Relaxed structures: P63/mmc NiSb(10-11) on I4/mmm Pt2Si(100)

2 cells of NiSb(10-11) on 2 of Pt2Si(100), with [1-210] along [010]; the film is strained by +0.6% and −2.8% in the plane and +1.1% along its normal. The learned potential PET-MAD placed the film on the substrate, for up to three pairs of terminations. DFT then relaxed up to 6 Å on each side of the interface, with the rest of the substrate held and the rest of the film rigid, and the same atoms of each slab alone.

The strained slab of P63/mmc NiSb(10-11) alone (20 Ni and 20 Sb atoms), relaxed in r2SCAN+rVV10:
40
Lattice="3.9379 0 0 0 11.9088 0 0 0 25.92" pbc="T T F"
Ni 2.949 2.172 6.564
Ni 0.983 8.127 6.564
Sb 2.952 4.463 7.359
Sb 0.981 10.418 7.359
Ni 2.95 0.054 7.847
Ni 0.983 6.008 7.847
Sb 0.981 1.67 7.877
Sb 2.952 7.624 7.878
Ni 0.982 3.919 9.121
Ni 2.951 9.874 9.121
Sb 2.952 0.199 10.355
Sb 0.983 6.153 10.355
Ni 0.982 1.842 10.51
Ni 2.952 7.797 10.51
Sb 2.951 3.495 10.721
Sb 0.982 9.45 10.721
Ni 2.952 5.746 11.952
Ni 0.983 11.7 11.952
Sb 0.983 2.044 13.146
Sb 2.952 7.998 13.146
Ni 2.952 3.68 13.379
Ni 0.983 9.634 13.379
Sb 0.983 5.317 13.612
Sb 2.951 11.271 13.612
Ni 2.952 1.624 14.783
Ni 0.983 7.579 14.783
Sb 2.949 3.867 16.027
Sb 0.98 9.822 16.027
Ni 0.982 5.525 16.225
Ni 2.951 11.48 16.225
Sb 0.983 1.193 16.41
Sb 2.951 7.147 16.41
Ni 0.979 3.469 17.642
Ni 2.948 9.423 17.642
Ni 0.979 1.318 18.867
Sb 0.979 5.728 18.883
Ni 2.948 7.272 18.867
Sb 2.947 11.682 18.883
Sb 2.948 2.931 19.338
Sb 0.979 8.886 19.338

The interface (20 Ni, 24 Pt, 20 Sb and 12 Si atoms), relaxed in r2SCAN+rVV10:
76
Lattice="3.9379 0 0 0 11.9088 0 0 0 38.4" pbc="T T F"
Pt 3.936 1.571 6.938
Si 1.968 2.977 6.866
Pt 3.936 4.379 6.944
Pt 3.936 7.525 6.938
Si 1.968 8.932 6.866
Pt 3.936 10.334 6.944
Si 0 0.001 8.76
Si 0 5.956 8.76
Pt 1.968 1.473 8.881
Pt 1.968 4.484 8.883
Pt 1.968 7.427 8.881
Pt 1.968 10.438 8.883
Pt 0 1.482 10.821
Si 1.97 2.978 10.812
Pt 3.937 4.475 10.821
Pt 0 7.436 10.821
Si 1.97 8.933 10.812
Pt 3.937 10.429 10.821
Si 3.933 0.017 12.79
Pt 1.97 1.496 12.801
Pt 1.978 4.466 12.775
Si 0.004 5.971 12.79
Pt 1.968 7.451 12.801
Pt 1.96 10.42 12.775
Pt 0.014 4.478 14.706
Pt 3.923 10.432 14.706
Pt 0.003 1.508 14.785
Si 1.98 2.972 14.791
Pt 3.934 7.463 14.785
Si 1.957 8.927 14.791
Pt 1.981 4.58 16.627
Pt 1.956 10.535 16.627
Si 0.015 0.025 16.767
Pt 1.958 1.527 16.827
Si 3.922 5.98 16.767
Pt 1.979 7.481 16.828
Sb 1.087 3.465 18.829
Sb 2.848 9.419 18.83
Ni 3.049 5.22 19.019
Ni 0.887 11.174 19.018
Sb 2.877 0.839 19.378
Sb 1.059 6.793 19.378
Ni 3.027 3.103 20.495
Ni 0.908 9.058 20.495
Sb 2.966 5.381 21.665
Sb 0.968 11.336 21.665
Ni 2.954 1.095 22.003
Ni 0.98 7.05 22.003
Sb 1.01 2.735 22.198
Sb 2.924 8.689 22.198
Ni 1.011 4.992 23.369
Ni 2.923 10.946 23.369
Sb 2.952 1.303 24.577
Sb 0.983 7.257 24.577
Ni 0.983 2.939 24.811
Ni 2.952 8.893 24.811
Sb 2.952 4.576 25.044
Sb 0.983 10.53 25.044
Ni 0.983 0.874 26.238
Ni 2.952 6.829 26.238
Sb 0.981 3.124 27.444
Sb 2.95 9.079 27.444
Ni 2.952 4.764 27.659
Ni 0.983 10.719 27.659
Sb 2.951 0.458 27.84
Sb 0.983 6.412 27.84
Ni 2.947 2.71 29.064
Ni 0.978 8.664 29.064
Sb 2.951 4.973 30.287
Sb 0.982 10.927 30.287
Ni 2.952 0.636 30.363
Ni 0.983 6.591 30.363
Sb 0.982 2.17 30.826
Sb 2.951 8.124 30.826
Ni 0.979 4.447 31.614
Ni 2.948 10.402 31.614

The strained slab of P63/mmc NiSb(10-11) alone (20 Ni and 20 Sb atoms), relaxed in r2SCAN+rVV10:
40
Lattice="3.9379 0 0 0 11.9088 0 0 0 25.92" pbc="T T F"
Sb 0.982 3.756 6.597
Sb 2.951 9.71 6.597
Sb 2.954 0.932 7.037
Sb 0.984 6.887 7.037
Ni 2.953 5.348 7.059
Ni 0.984 11.302 7.059
Ni 2.95 3.179 8.265
Ni 0.982 9.134 8.265
Sb 2.952 5.438 9.514
Sb 0.984 11.393 9.514
Ni 2.954 1.108 9.69
Ni 0.983 7.062 9.689
Sb 0.983 2.769 9.875
Sb 2.952 8.723 9.875
Ni 0.983 4.999 11.141
Ni 2.952 10.954 11.141
Sb 2.953 1.31 12.305
Sb 0.984 7.264 12.305
Ni 0.984 2.946 12.539
Ni 2.953 8.901 12.539
Sb 2.953 4.583 12.772
Sb 0.984 10.537 12.772
Ni 0.984 0.881 13.967
Ni 2.953 6.836 13.967
Sb 0.982 3.131 15.172
Sb 2.951 9.086 15.172
Ni 2.953 4.771 15.387
Ni 0.984 10.726 15.387
Sb 2.953 0.465 15.568
Sb 0.984 6.419 15.568
Ni 2.948 2.717 16.792
Ni 0.979 8.671 16.792
Sb 2.952 4.98 18.015
Sb 0.983 10.934 18.015
Ni 2.953 0.643 18.091
Ni 0.984 6.598 18.091
Sb 0.984 2.177 18.554
Sb 2.952 8.131 18.554
Ni 0.98 4.455 19.342
Ni 2.949 10.409 19.342
